Relaxed point defects in Ga3NaLi2Mg6Te12 (I-42m)

Each is one defect in a periodic cell, named by the atoms that it adds and removes. Nearby atoms may have rearranged, and its site needn't be the most stable one. Unless it was free, the lattice is the bulk crystal's, which may come from another functional.

Mg in place of one Te atom (Ga12Li8Mg25Na4Te47, charge +3, atomic moments summing to 0.4 μB), relaxed in r2SCAN+rVV10:
96
Lattice="0 13.0262 0 13.0262 0 0 3.2566 3.2566 -18.2732" pbc="T T T"
Na 6.159 6.153 -17.808
Te 8.207 8.214 -16.844
Te 14.725 8.273 -16.833
Te 8.266 14.728 -16.835
Te 14.711 14.716 -16.815
Te 11.19 4.747 -16.721
Te 4.744 11.195 -16.724
Te 11.173 11.176 -16.734
Mg 3.359 3.36 -15.354
Mg 9.816 13.039 -15.251
Mg 12.882 3.218 -15.227
Mg 9.765 6.599 -15.248
Mg 6.593 9.771 -15.248
Mg 13.034 9.819 -15.248
Mg 3.211 12.885 -15.23
Mg 7.137 2.809 -14.657
Mg 2.813 7.138 -14.662
Te 14.643 4.859 -13.683
Te 11.539 8.055 -13.667
Te 8.053 11.542 -13.668
Te 4.855 14.644 -13.684
Te 8.097 5.085 -13.597
Te 5.084 8.102 -13.595
Te 14.555 11.46 -13.597
Te 11.456 14.56 -13.596
Li 9.837 3.344 -12.196
Li 3.338 9.84 -12.197
Li 9.784 9.786 -12.221
Ga 13.005 13.009 -12.125
Li 3.261 3.262 -11.981
Ga 6.518 6.52 -12.04
Ga 12.924 6.61 -12.022
Ga 6.607 12.924 -12.024
Te 14.663 8.074 -10.779
Te 8.073 14.662 -10.782
Te 11.5 4.941 -10.677
Te 4.965 4.967 -10.658
Te 8.11 8.11 -10.715
Te 4.942 11.496 -10.677
Te 11.45 11.451 -10.724
Te 14.568 14.567 -10.701
Mg 13.055 9.777 -9.171
Mg 9.775 13.054 -9.171
Mg 13.065 3.241 -9.077
Mg 6.533 3.274 -9.084
Mg 3.273 6.534 -9.08
Mg 9.787 6.554 -9.109
Mg 6.555 9.784 -9.109
Mg 3.242 13.061 -9.079
Te 4.842 1.703 -7.564
Te 11.308 1.708 -7.584
Te 1.704 4.842 -7.559
Te 8.242 4.842 -7.57
Te 4.847 8.237 -7.566
Te 11.377 8.235 -7.588
Te 1.712 11.304 -7.583
Te 8.237 11.373 -7.588
Ga 9.815 9.813 -6.166
Li 13.04 13.035 -6.159
Ga 3.285 3.281 -6.147
Ga 9.783 3.279 -6.12
Li 6.552 6.545 -6.094
Li 13.049 6.555 -6.093
Ga 3.284 9.781 -6.119
Li 6.556 13.048 -6.099
Te 1.722 1.715 -4.74
Te 8.224 1.751 -4.656
Te 4.824 4.821 -4.708
Te 11.354 4.822 -4.693
Te 1.756 8.223 -4.653
Te 8.277 8.274 -4.703
Te 4.829 11.352 -4.693
Te 11.354 11.354 -4.695
Mg 13.112 3.31 -3.17
Mg 9.807 6.539 -3.159
Mg 6.546 9.806 -3.157
Mg 13.053 9.789 -3.16
Mg 3.314 13.105 -3.167
Mg 9.789 13.05 -3.159
Mg 6.467 3.27 -3.101
Mg 3.272 6.461 -3.099
Te 11.571 1.562 -1.591
Te 8.013 5.049 -1.633
Te 5.051 8.012 -1.636
Te 11.625 7.981 -1.597
Te 1.56 11.572 -1.588
Te 7.985 11.624 -1.59
Te 4.891 1.612 -1.459
Te 1.613 4.889 -1.455
Na 9.601 9.595 -0.188
Ga 13.011 13.014 -0.159
Ga 6.459 0.063 -0.069
Na 9.671 3.212 -0.058
Ga 0.062 6.46 -0.07
Ga 6.464 6.465 -0.104
Na 3.212 9.668 -0.066

Mg in place of one Te atom (Ga12Li8Mg25Na4Te47, charge +1, atomic moments summing to 0.4 μB), relaxed in r2SCAN+rVV10:
96
Lattice="0 13.0262 0 13.0262 0 0 3.2566 3.2566 -18.2732" pbc="T T T"
Na 13.028 13.026 -18.261
Na 6.003 6.003 -17.733
Te 8.169 8.169 -16.863
Te 14.765 8.239 -16.791
Te 11.2 11.199 -16.751
Te 8.239 14.763 -16.793
Te 14.901 14.902 -16.791
Te 11.227 4.733 -16.706
Te 4.734 11.228 -16.706
Mg 3.667 3.67 -15.588
Mg 9.78 6.6 -15.253
Mg 6.598 9.78 -15.252
Mg 12.992 3.192 -15.233
Mg 13.029 9.775 -15.222
Mg 3.191 12.992 -15.234
Mg 9.776 13.028 -15.223
Mg 6.839 3.116 -14.909
Mg 3.121 6.834 -14.911
Te 14.603 4.921 -13.638
Te 8.143 5.073 -13.572
Te 5.072 8.144 -13.57
Te 11.501 8.069 -13.632
Te 8.068 11.503 -13.633
Te 14.562 11.472 -13.623
Te 4.917 14.607 -13.641
Te 11.472 14.561 -13.623
Li 9.807 3.261 -12.183
Li 3.26 9.807 -12.181
Li 9.778 9.778 -12.182
Ga 13.009 13.008 -12.154
Li 3.252 3.255 -12.066
Ga 6.533 6.533 -12.085
Ga 12.981 6.534 -12.108
Ga 6.533 12.984 -12.109
Te 11.473 4.931 -10.699
Te 4.965 4.964 -10.705
Te 8.098 8.097 -10.686
Te 14.609 8.073 -10.746
Te 4.931 11.476 -10.701
Te 11.462 11.46 -10.715
Te 8.074 14.61 -10.746
Te 14.564 14.565 -10.707
Mg 13.024 3.233 -9.102
Mg 6.523 3.261 -9.126
Mg 3.261 6.523 -9.126
Mg 9.78 6.514 -9.115
Mg 6.514 9.781 -9.119
Mg 13.04 9.774 -9.146
Mg 3.233 13.025 -9.101
Mg 9.775 13.04 -9.147
Te 4.819 1.704 -7.589
Te 1.705 4.818 -7.59
Te 8.205 4.826 -7.565
Te 4.828 8.206 -7.567
Te 11.342 8.223 -7.585
Te 8.22 11.345 -7.587
Te 11.308 1.694 -7.542
Te 1.696 11.307 -7.541
Ga 3.268 3.268 -6.145
Ga 9.754 3.272 -6.106
Li 6.526 6.526 -6.081
Li 13.049 6.538 -6.138
Ga 3.273 9.752 -6.107
Ga 9.779 9.782 -6.147
Li 6.539 13.049 -6.136
Li 13.036 13.036 -6.074
Te 1.735 1.734 -4.695
Te 8.189 1.733 -4.653
Te 4.81 4.811 -4.694
Te 11.329 4.852 -4.714
Te 1.734 8.185 -4.654
Te 8.24 8.24 -4.681
Te 4.853 11.326 -4.714
Te 11.312 11.312 -4.684
Mg 3.315 13.04 -3.152
Mg 6.439 3.249 -3.07
Mg 13.042 3.315 -3.15
Mg 3.249 6.439 -3.067
Mg 9.785 6.526 -3.117
Mg 6.529 9.785 -3.116
Mg 13.042 9.773 -3.141
Mg 9.778 13.044 -3.136
Te 11.581 1.51 -1.669
Te 1.509 11.577 -1.675
Te 8 5.016 -1.596
Te 5.018 7.999 -1.595
Te 11.587 7.982 -1.555
Te 7.984 11.588 -1.553
Te 4.871 1.594 -1.429
Te 1.594 4.87 -1.427
Ga 0.413 0.406 -0.094
Na 9.744 3.165 -0.092
Ga 6.459 6.458 -0.066
Na 3.164 9.744 -0.094
Ga 6.463 0.056 -0.04
Ga 0.056 6.464 -0.04

Mg in place of one Te atom (Ga12Li8Mg25Na4Te47, charge -1, atomic moments summing to 0.4 μB), loosely relaxed in r2SCAN+rVV10:
96
Lattice="0 13.0262 0 13.0262 0 0 3.2566 3.2566 -18.2732" pbc="T T T"
Ga 9.736 3.39 -18.263
Ga 16.221 16.269 -18.262
Na 6.349 6.607 -18.201
Na 6.549 12.976 -18.229
Te 8.285 8.347 -16.776
Te 14.751 8.256 -16.805
Te 11.252 11.277 -16.786
Te 4.678 4.724 -16.686
Te 11.286 4.821 -16.706
Te 4.708 11.233 -16.713
Te 8.297 14.838 -16.719
Te 14.749 14.798 -16.678
Mg 6.505 3.266 -15.168
Mg 3.194 6.534 -15.176
Mg 9.758 6.583 -15.197
Mg 6.52 9.786 -15.183
Mg 13.031 9.782 -15.219
Mg 3.257 13.031 -15.17
Mg 9.792 13.045 -15.192
Mg 13.016 3.3 -15.142
Te 8.056 5.01 -13.634
Te 14.563 4.986 -13.557
Te 4.955 8.073 -13.635
Te 11.481 8.098 -13.608
Te 8.068 11.504 -13.616
Te 14.561 11.498 -13.614
Te 4.969 14.578 -13.591
Te 11.49 14.587 -13.597
Li 9.808 3.317 -12.197
Ga 6.488 6.523 -12.159
Li 3.277 9.814 -12.19
Li 9.77 9.798 -12.17
Li 3.256 3.251 -12.129
Ga 13.011 6.55 -12.119
Ga 6.531 13.042 -12.13
Ga 13.044 13.054 -12.12
Te 4.957 4.971 -10.702
Te 11.481 4.976 -10.665
Te 8.066 8.082 -10.73
Te 14.601 8.129 -10.744
Te 4.963 11.49 -10.687
Te 11.472 11.487 -10.71
Te 8.125 14.625 -10.75
Te 14.583 14.603 -10.647
Mg 6.58 3.285 -9.156
Mg 3.202 6.522 -9.134
Mg 9.751 6.539 -9.121
Mg 6.496 9.743 -9.136
Mg 13.039 9.791 -9.141
Mg 3.289 13.052 -9.063
Mg 9.822 13.094 -9.148
Mg 13.111 3.358 -9.021
Te 8.259 11.327 -7.657
Te 4.797 1.859 -7.636
Te 4.81 8.185 -7.559
Te 11.333 8.235 -7.571
Te 1.689 11.328 -7.56
Te 11.333 1.761 -7.541
Te 8.171 4.888 -7.51
Te 1.712 4.952 -7.474
Li 6.611 13.054 -6.351
Ga 9.809 9.832 -6.156
Ga 9.758 3.307 -6.087
Li 13.005 6.558 -6.102
Li 6.568 6.665 -6.067
Ga 3.204 9.725 -6.088
Li 13.088 13.095 -6.078
Mg 3.529 3.817 -5.631
Ga 5.023 1.557 -4.769
Te 4.726 11.434 -4.752
Te 8.12 1.841 -4.65
Te 8.237 8.354 -4.655
Te 11.319 11.38 -4.675
Te 1.789 1.735 -4.641
Te 11.335 4.826 -4.635
Te 1.698 8.172 -4.616
Mg 5.958 3.691 -3.396
Mg 3.498 6.271 -3.448
Mg 6.447 9.908 -3.15
Mg 9.704 13.103 -3.163
Mg 13.076 3.22 -3.105
Mg 9.745 6.548 -3.141
Mg 13.002 9.758 -3.122
Mg 3.166 13.047 -2.951
Te 7.818 5.062 -1.767
Te 1.532 5.107 -1.696
Te 4.956 8.024 -1.714
Te 11.515 1.491 -1.566
Te 11.487 8.022 -1.555
Te 7.93 11.655 -1.581
Te 4.957 1.637 -1.47
Te 1.444 11.472 -1.474
Na 9.643 3.336 -0.194
Ga 13.035 6.498 -0.077
Ga 6.472 6.599 -0.121
Na 9.722 9.862 -0.065

Ga in place of one Te atom (Ga13Li8Mg24Na4Te47, charge +1), loosely relaxed in r2SCAN+rVV10:
96
Lattice="0 13.0262 0 13.0262 0 0 3.2566 3.2566 -18.2732" pbc="T T T"
Ga 3.28 9.702 -18.269
Na 13.203 13.2 -18.099
Na 6.145 6.136 -17.871
Te 8.201 8.219 -16.82
Te 11.266 11.237 -16.783
Te 11.262 4.757 -16.727
Te 14.846 8.16 -16.693
Te 4.72 11.25 -16.709
Te 8.218 14.809 -16.74
Te 15.105 15.148 -16.628
Ga 3.921 4.124 -16.242
Mg 9.802 6.6 -15.241
Mg 13.027 9.73 -15.225
Mg 6.566 9.795 -15.224
Mg 3.257 13.036 -15.164
Mg 9.769 12.999 -15.236
Mg 13.002 3.284 -15.137
Mg 6.82 3.082 -14.787
Mg 3.176 6.626 -14.825
Te 14.543 11.489 -13.666
Te 11.461 14.555 -13.652
Te 8.125 5.098 -13.569
Te 5.049 8.13 -13.56
Te 11.463 8.1 -13.6
Te 8.067 11.501 -13.621
Te 14.49 4.963 -13.479
Te 4.93 14.586 -13.54
Li 9.808 3.272 -12.18
Li 3.228 9.816 -12.183
Li 9.76 9.798 -12.167
Ga 12.999 13.012 -12.169
Li 3.221 3.274 -12.087
Ga 6.535 6.568 -12.058
Ga 12.943 6.561 -12.069
Ga 6.534 13.008 -12.107
Te 4.964 4.974 -10.71
Te 11.424 4.955 -10.664
Te 8.099 8.115 -10.658
Te 14.571 8.109 -10.712
Te 4.93 11.477 -10.709
Te 11.455 11.47 -10.716
Te 8.091 14.609 -10.732
Te 14.547 14.558 -10.713
Mg 3.234 6.524 -9.152
Mg 12.994 3.226 -9.123
Mg 6.511 3.254 -9.141
Mg 9.745 6.51 -9.079
Mg 6.49 9.791 -9.118
Mg 13.017 9.797 -9.119
Mg 3.215 13.014 -9.116
Mg 9.778 13.039 -9.135
Te 4.804 1.695 -7.605
Te 1.694 4.798 -7.617
Te 4.809 8.193 -7.587
Te 11.326 8.218 -7.578
Te 8.208 11.341 -7.592
Te 11.309 1.687 -7.523
Te 8.173 4.809 -7.55
Te 1.685 11.318 -7.517
Ga 3.265 3.268 -6.164
Li 13.029 6.496 -6.175
Ga 9.74 9.756 -6.157
Li 6.522 13.046 -6.162
Ga 9.736 3.259 -6.107
Li 6.498 6.523 -6.091
Ga 3.261 9.732 -6.121
Li 13.015 13.02 -6.038
Te 1.738 1.736 -4.698
Te 8.166 1.716 -4.654
Te 4.803 4.803 -4.693
Te 11.29 4.864 -4.713
Te 1.728 8.126 -4.693
Te 8.214 8.216 -4.675
Te 4.885 11.28 -4.742
Te 11.273 11.269 -4.686
Mg 13.022 3.323 -3.198
Mg 12.956 9.63 -3.207
Mg 3.345 13.007 -3.235
Mg 9.712 12.983 -3.157
Mg 6.432 3.241 -3.072
Mg 3.249 6.435 -3.066
Mg 9.742 6.516 -3.089
Mg 6.528 9.756 -3.089
Te 1.547 11.424 -1.854
Te 11.571 1.467 -1.755
Te 7.993 4.981 -1.561
Te 5.001 7.995 -1.568
Te 4.887 1.526 -1.467
Te 1.54 4.892 -1.457
Te 11.514 7.971 -1.476
Te 7.999 11.528 -1.488
Ga 0.503 0.305 -0.434
Na 9.839 3.175 -0.09
Ga 6.488 6.484 -0.051
Na 3.183 9.774 -0.051
Ga 6.482 0.044 -0.016

Ga in place of one Te atom (Ga13Li8Mg24Na4Te47, charge +3), relaxed in r2SCAN+rVV10:
96
Lattice="0 13.0262 0 13.0262 0 0 3.2566 3.2566 -18.2732" pbc="T T T"
Ga 16.125 3.303 -18.25
Na 6.546 6.465 -18.239
Ga 9.779 9.649 -18.242
Ga 3.348 9.872 -18.212
Ga 9.559 16.23 -18.231
Na 13.173 6.89 -17.844
Te 11.203 4.781 -16.876
Te 4.924 11.459 -16.88
Te 4.658 4.766 -16.764
Te 11.275 11.253 -16.838
Te 14.712 14.751 -16.768
Te 8.23 8.294 -16.694
Te 8.158 14.727 -16.711
Te 15.01 8.542 -16.451
Mg 6.404 3.278 -15.162
Mg 12.998 3.257 -15.223
Mg 9.738 6.544 -15.168
Mg 6.48 9.876 -15.183
Mg 3.291 13.038 -15.233
Mg 9.782 12.976 -15.198
Mg 3.296 6.507 -15.083
Mg 12.99 9.9 -15.102
Te 8.044 4.955 -13.662
Te 11.463 8.083 -13.65
Te 11.43 14.61 -13.661
Te 14.506 4.972 -13.65
Te 5.007 8.101 -13.611
Te 8.069 11.503 -13.596
Te 14.572 11.584 -13.598
Te 4.915 14.583 -13.593
Li 9.702 3.23 -12.202
Li 3.181 3.265 -12.191
Ga 12.982 6.527 -12.175
Ga 6.554 6.552 -12.185
Li 3.22 9.778 -12.225
Li 9.758 9.77 -12.166
Ga 6.501 13.051 -12.166
Ga 13.008 13.114 -12.162
Te 4.94 4.973 -10.808
Te 11.384 4.97 -10.77
Te 14.551 8.082 -10.754
Te 4.95 11.46 -10.756
Te 11.451 11.519 -10.754
Te 8.076 8.078 -10.697
Te 8.03 14.596 -10.692
Te 14.54 14.647 -10.665
Mg 3.281 6.54 -9.263
Mg 6.453 3.302 -9.212
Mg 12.883 3.288 -9.182
Mg 6.485 9.776 -9.165
Mg 12.991 9.796 -9.211
Mg 3.243 12.996 -9.23
Mg 9.724 13.006 -9.161
Mg 9.704 6.466 -9.138
Te 11.305 8.199 -7.653
Te 4.802 1.694 -7.552
Te 11.245 1.707 -7.554
Te 1.631 4.899 -7.632
Te 4.785 8.186 -7.572
Te 1.687 11.335 -7.622
Te 8.09 4.803 -7.514
Te 8.162 11.335 -7.549
Ga 2.798 2.917 -6.559
Li 6.727 6.809 -6.223
Ga 3.23 9.785 -6.19
Ga 9.777 9.756 -6.217
Li 13.011 13.028 -6.205
Ga 9.721 3.285 -6.124
Li 12.944 6.572 -6.119
Li 6.497 12.992 -6.01
Te 11.397 11.269 -4.805
Te 11.282 4.852 -4.733
Te 1.667 8.238 -4.722
Te 4.741 11.305 -4.671
Te 1.602 1.737 -4.64
Te 8.164 1.783 -4.555
Te 8.318 8.281 -4.6
Ga 6.055 3.695 -3.625
Mg 9.898 12.94 -3.312
Mg 6.536 9.829 -3.176
Mg 3.268 13.083 -3.157
Mg 12.857 3.322 -3.088
Mg 9.786 6.464 -3.068
Mg 13.002 9.775 -3.113
Mg 2.93 6.81 -2.791
Te 5.103 1.608 -1.677
Te 5.185 7.853 -1.722
Te 1.342 11.732 -1.665
Mg 8.106 1.9 -1.578
Te 7.971 4.833 -1.617
Te 11.573 7.961 -1.566
Te 7.953 11.701 -1.627
Te 11.254 1.601 -1.512
Te 1.445 4.948 -1.495
Na 3.352 9.892 -0.423
Na 9.723 9.797 -0.186

Ga in place of one Te atom (Ga13Li8Mg24Na4Te47, charge -1), relaxed in r2SCAN+rVV10:
96
Lattice="0 13.0262 0 13.0262 0 0 3.2566 3.2566 -18.2732" pbc="T T T"
Ga 16.257 9.79 -18.25
Ga 9.788 16.259 -18.249
Na 13.33 13.33 -17.965
Na 6.096 6.097 -17.813
Te 8.208 8.21 -16.79
Te 11.285 11.286 -16.8
Te 11.28 4.751 -16.71
Te 14.707 8.356 -16.712
Te 4.751 11.282 -16.712
Te 8.35 14.71 -16.714
Te 15.263 15.264 -16.543
Ga 4.288 4.291 -16.243
Mg 6.476 3.175 -15.288
Mg 3.171 6.479 -15.291
Mg 9.752 6.526 -15.182
Mg 6.524 9.754 -15.181
Mg 13.105 3.326 -15.138
Mg 12.958 9.811 -15.147
Mg 9.807 12.961 -15.149
Mg 3.326 13.105 -15.141
Te 8.038 4.933 -13.67
Te 4.93 8.037 -13.673
Te 11.421 8.09 -13.576
Te 8.087 11.425 -13.576
Te 14.577 11.527 -13.648
Te 11.523 14.577 -13.648
Te 14.526 5.073 -13.522
Te 5.07 14.526 -13.523
Li 9.754 3.241 -12.216
Li 3.257 3.259 -12.238
Ga 6.484 6.486 -12.23
Li 3.239 9.755 -12.217
Ga 13.047 13.049 -12.152
Ga 12.954 6.543 -12.084
Li 9.758 9.76 -12.096
Ga 6.539 12.957 -12.084
Te 4.943 4.944 -10.744
Te 11.405 4.931 -10.678
Te 8.026 8.028 -10.734
Te 14.553 8.113 -10.681
Te 4.928 11.408 -10.678
Te 11.49 11.492 -10.695
Te 8.112 14.555 -10.682
Te 14.594 14.596 -10.696
Mg 6.503 3.241 -9.181
Mg 3.24 6.504 -9.181
Mg 12.994 3.24 -9.128
Mg 9.7 6.483 -9.139
Mg 6.481 9.703 -9.14
Mg 13.023 9.802 -9.095
Mg 3.237 12.995 -9.126
Mg 9.8 13.025 -9.097
Te 4.801 1.697 -7.599
Te 1.694 4.804 -7.599
Te 8.148 4.805 -7.553
Te 4.805 8.15 -7.554
Te 11.288 8.194 -7.618
Te 8.192 11.29 -7.619
Te 11.323 1.701 -7.492
Te 1.699 11.323 -7.49
Li 13.01 6.511 -6.181
Ga 9.725 9.728 -6.163
Li 6.508 13.012 -6.182
Ga 3.26 3.263 -6.144
Ga 9.718 3.271 -6.099
Ga 3.27 9.718 -6.098
Li 6.485 6.487 -6.048
Li 13.036 13.038 -6.001
Te 8.128 1.713 -4.68
Te 11.274 4.881 -4.705
Te 1.713 8.128 -4.68
Te 8.2 8.201 -4.662
Te 4.881 11.274 -4.705
Te 11.263 11.264 -4.728
Te 1.749 1.751 -4.649
Te 4.786 4.787 -4.639
Mg 12.989 3.329 -3.161
Mg 12.988 9.704 -3.195
Mg 3.329 12.992 -3.163
Mg 9.703 12.988 -3.194
Mg 6.43 3.214 -3.022
Mg 3.212 6.429 -3.021
Mg 9.746 6.535 -3.044
Mg 6.534 9.746 -3.044
Te 11.511 1.472 -1.801
Te 1.469 11.517 -1.804
Te 7.991 4.981 -1.539
Te 4.98 7.991 -1.54
Te 11.5 8.066 -1.497
Te 8.064 11.501 -1.496
Te 4.921 1.485 -1.416
Te 1.482 4.92 -1.416
Ga 0.498 0.502 -0.316
Na 9.876 3.174 -0.05
Na 3.173 9.879 -0.054
Ga 6.485 6.486 -0.007

Ga in place of one Te atom (Ga13Li8Mg24Na4Te47, charge -3), relaxed in r2SCAN+rVV10:
96
Lattice="0 13.0262 0 13.0262 0 0 3.2566 3.2566 -18.2732" pbc="T T T"
Ga 16.237 9.732 -18.239
Na 6.531 13.059 -18.187
Na 12.964 6.341 -18.146
Te 8.328 8.251 -16.771
Te 14.825 14.81 -16.766
Te 4.844 4.749 -16.704
Te 14.746 8.235 -16.661
Te 4.733 11.221 -16.676
Te 11.283 11.29 -16.69
Te 11.145 4.649 -16.638
Te 8.266 14.677 -16.505
Mg 13.009 3.284 -15.213
Mg 3.291 6.482 -15.181
Mg 9.833 6.502 -15.172
Mg 6.547 9.708 -15.204
Mg 13.003 9.765 -15.153
Mg 3.233 13.023 -15.184
Mg 6.507 3.127 -15.104
Mg 9.717 12.941 -15.067
Te 14.607 4.932 -13.592
Te 8.036 4.976 -13.613
Te 4.987 8.028 -13.597
Te 14.578 11.458 -13.595
Te 11.527 14.523 -13.606
Te 11.463 8.085 -13.545
Te 8.046 11.345 -13.505
Te 4.895 14.512 -13.511
Li 9.759 3.224 -12.259
Ga 13.044 6.5 -12.167
Li 3.273 9.742 -12.211
Li 3.252 3.244 -12.075
Ga 6.516 6.472 -12.115
Ga 6.475 12.932 -12.113
Ga 13.043 13.01 -12.121
Li 9.761 9.713 -12.04
Te 11.451 4.936 -10.772
Te 8.054 14.547 -10.754
Te 14.611 8.067 -10.738
Te 4.945 11.347 -10.662
Te 11.476 11.444 -10.673
Te 14.617 14.523 -10.668
Te 4.969 4.934 -10.648
Te 8.042 8.032 -10.628
Mg 13.061 3.285 -9.197
Mg 6.501 3.164 -9.082
Mg 3.227 6.494 -9.1
Mg 9.78 6.456 -9.125
Mg 13.024 9.704 -9.141
Mg 3.302 12.965 -9.087
Mg 9.7 12.981 -9.15
Mg 6.472 9.676 -9.003
Te 11.333 1.685 -7.73
Te 4.807 1.629 -7.563
Te 1.648 4.827 -7.631
Te 8.224 4.78 -7.57
Te 11.319 8.178 -7.559
Te 1.705 11.229 -7.591
Te 8.176 11.31 -7.507
Te 4.813 8.076 -7.418
Li 12.902 12.908 -6.265
Ga 9.874 3.229 -6.192
Li 13.074 6.49 -6.114
Ga 3.226 9.708 -6.055
Ga 9.756 9.73 -6.088
Ga 3.33 3.38 -5.979
Li 6.464 13.088 -5.996
Li 6.45 6.236 -5.839
Te 1.445 1.671 -4.974
Te 8.379 1.714 -4.725
Te 11.348 4.831 -4.675
Te 1.651 8.217 -4.59
Te 8.211 8.177 -4.65
Te 4.741 11.298 -4.64
Te 11.314 11.287 -4.646
Ga 4.598 4.689 -4.387
Mg 6.994 3.9 -3.721
Mg 3.217 13.337 -3.386
Mg 13.109 3.25 -3.164
Mg 3.287 6.478 -3.076
Mg 9.897 6.614 -3.053
Mg 6.569 9.841 -3.076
Mg 9.77 13.004 -3.05
Mg 13.113 9.875 -3.02
Te 4.854 2.41 -2.69
Te 11.588 1.512 -1.556
Te 1.674 11.694 -1.6
Te 7.763 11.817 -1.626
Te 1.475 5.028 -1.487
Te 8.208 5.091 -1.474
Te 5.065 8.055 -1.529
Te 11.565 8.148 -1.447
Ga 5.806 0.432 -0.183
Na 3.474 3.078 -0.195
Na 9.538 10 -0.111
Ga 0.085 0.034 -0.022
Ga 6.569 6.544 -0.028

Ga in place of one Te atom (Ga13Li8Mg24Na4Te47, charge +2, atomic moments summing to 0.5 μB), relaxed in r2SCAN+rVV10:
96
Lattice="0 13.0262 0 13.0262 0 0 3.2566 3.2566 -18.2732" pbc="T T T"
Na 13.03 13.025 -18.24
Na 6.146 6.133 -17.807
Te 8.208 8.211 -16.838
Te 14.764 8.223 -16.792
Te 11.226 11.185 -16.756
Te 8.277 14.735 -16.794
Te 11.225 4.753 -16.722
Te 4.73 11.209 -16.715
Te 14.91 14.933 -16.695
Ga 3.762 3.807 -15.772
Mg 12.933 3.264 -15.167
Mg 9.797 6.614 -15.24
Mg 6.596 9.783 -15.239
Mg 13.034 9.765 -15.218
Mg 3.251 12.951 -15.187
Mg 9.81 12.99 -15.229
Mg 2.969 6.921 -14.764
Mg 7.071 2.878 -14.677
Te 14.565 4.916 -13.582
Te 8.13 5.094 -13.585
Te 5.077 8.11 -13.587
Te 11.504 8.081 -13.615
Te 8.05 11.524 -13.636
Te 14.555 11.478 -13.624
Te 4.9 14.619 -13.626
Te 11.46 14.557 -13.615
Li 9.836 3.318 -12.166
Li 3.283 9.82 -12.188
Li 9.77 9.801 -12.187
Li 3.255 3.275 -12.073
Ga 6.528 6.528 -12.054
Ga 12.976 6.55 -12.085
Ga 6.512 12.997 -12.108
Ga 13.014 13.021 -12.14
Te 14.618 8.09 -10.75
Te 8.065 14.636 -10.779
Te 4.958 4.967 -10.69
Te 11.482 4.953 -10.67
Te 8.097 8.108 -10.691
Te 4.931 11.484 -10.699
Te 11.459 11.471 -10.718
Te 14.575 14.579 -10.715
Mg 13.041 9.784 -9.155
Mg 9.763 13.059 -9.173
Mg 13.035 3.237 -9.1
Mg 6.526 3.265 -9.12
Mg 3.255 6.537 -9.119
Mg 9.774 6.531 -9.109
Mg 6.52 9.794 -9.122
Mg 3.231 13.036 -9.104
Te 4.826 1.7 -7.588
Te 11.299 1.701 -7.562
Te 1.703 4.825 -7.584
Te 8.206 4.834 -7.565
Te 4.826 8.224 -7.573
Te 11.352 8.23 -7.589
Te 1.696 11.313 -7.552
Te 8.221 11.365 -7.597
Ga 3.277 3.274 -6.161
Ga 9.78 9.791 -6.172
Ga 9.754 3.273 -6.121
Li 6.521 6.535 -6.095
Li 13.035 6.53 -6.131
Ga 3.267 9.76 -6.117
Li 6.523 13.037 -6.127
Li 13.02 13.031 -6.118
Te 1.725 1.723 -4.729
Te 8.189 1.733 -4.665
Te 4.809 4.81 -4.699
Te 11.32 4.839 -4.703
Te 1.734 8.189 -4.663
Te 8.244 8.253 -4.703
Te 4.836 11.322 -4.698
Te 11.32 11.32 -4.698
Mg 13.08 3.322 -3.192
Mg 13.004 9.73 -3.171
Mg 9.734 13.007 -3.178
Mg 3.312 13.07 -3.184
Mg 6.441 3.247 -3.087
Mg 3.257 6.449 -3.084
Mg 9.773 6.536 -3.135
Mg 6.535 9.779 -3.128
Te 11.534 1.542 -1.694
Te 1.547 11.517 -1.676
Te 7.991 5.026 -1.622
Te 5.027 8.001 -1.609
Te 1.582 4.883 -1.451
Te 11.566 7.984 -1.544
Te 8 11.568 -1.545
Te 4.887 1.567 -1.447
Ga 0.098 0.096 -0.269
Na 9.717 3.206 -0.091
Ga 6.474 6.472 -0.081
Ga 6.482 0.045 -0.042
Ga 0.042 6.457 -0.046
Na 3.204 9.706 -0.049
